Relaxed structures: P6/mmm AlB2(0001) on P63/mmc WB2(0001)

1 cell of AlB2(0001) on 1 of WB2(0001), with [2-1-10] along [11-20]; the film is strained by +0.6% and +0.6% in the plane and +0.2% along its normal. The learned potential PET-MAD placed the film on the substrate, for up to three pairs of terminations. DFT then relaxed up to 6 Å on each side of the interface, with the rest of the substrate held and the rest of the film rigid, and the same atoms of each slab alone.

The interface (4 Al, 16 B and 4 W atoms), relaxed in r2SCAN+rVV10:
24
Lattice="3.0059 0 0 -1.5029 2.6031 0 0 0 40.32" pbc="T T F"
B 0.001 1.734 7.432
B -1.501 2.602 7.445
W 1.506 0.869 9.011
B 0 1.735 10.6
B 1.503 0.865 11.25
W 0 1.735 12.81
B 0 0 14.403
B 1.503 0.868 14.403
W -0.002 1.735 15.984
B 1.492 0.871 17.582
B -0.009 1.737 18.217
W 1.494 0.868 19.756
B -0.011 1.735 21.458
B 1.495 2.601 21.482
Al 1.486 0.866 23.093
B -0.019 1.731 24.732
B 1.48 2.602 24.721
Al 1.478 0.864 26.363
B -0.025 1.732 28
B 1.478 2.599 28
Al 1.476 0.868 29.625
B 2.987 0 31.218
B -0.018 1.735 31.218
Al 1.484 0.873 32.99

The strained slab of P6/mmm AlB2(0001) alone (4 Al and 8 B atoms), relaxed in r2SCAN+rVV10:
12
Lattice="3.0059 0 0 -1.5029 2.6031 0 0 0 25.6" pbc="T T F"
B -0.37 1.075 7.031
B 1.141 0.212 7.055
Al 1.139 1.941 8.392
B -0.04 1.72 10.41
B 1.455 2.589 10.443
Al 1.456 0.848 11.931
B -0.047 1.715 13.567
B 1.456 2.583 13.567
Al 1.455 0.852 15.192
B -0.04 1.719 16.785
B 1.462 2.587 16.785
Al 1.462 0.857 18.558

The interface (4 Al, 16 B and 4 W atoms), relaxed in r2SCAN+rVV10:
24
Lattice="3.0059 0 0 -1.5029 2.6031 0 0 0 40.32" pbc="T T F"
B 0.001 1.734 7.232
B -1.501 2.602 7.245
W 1.506 0.869 8.811
B 0 1.735 10.399
B 1.503 0.865 11.05
W 0 1.735 12.61
B 0 0 14.203
B 1.503 0.868 14.203
W -0.006 1.738 15.788
B 1.493 0.874 17.395
B -0.012 1.742 18.043
W 1.492 0.874 19.554
Al 3.002 0.002 21.689
B 1.498 0.871 23.39
B -0.008 1.74 23.456
Al 3.001 0.001 25.032
B 1.503 0.862 26.686
B 0 1.73 26.686
Al 1.503 2.598 28.323
B 1.513 0.862 29.922
B 0.009 1.73 29.922
Al 0.013 0.006 31.669
B 1.517 0.874 33.169
B 0.013 1.742 33.17

The strained slab of P6/mmm AlB2(0001) alone (4 Al and 8 B atoms), relaxed in r2SCAN+rVV10:
12
Lattice="3.0059 0 0 -1.5029 2.6031 0 0 0 25.6" pbc="T T F"
Al 2.978 0.02 7.039
B 1.479 0.881 8.811
B -0.031 1.753 8.811
Al 2.975 0.015 10.406
B 1.472 0.879 12.055
B -0.031 1.747 12.055
Al 2.974 0.012 13.691
B 1.481 0.879 15.29
B -0.023 1.747 15.29
Al 2.987 0.023 17.037
B 1.485 0.892 18.538
B -0.018 1.76 18.539
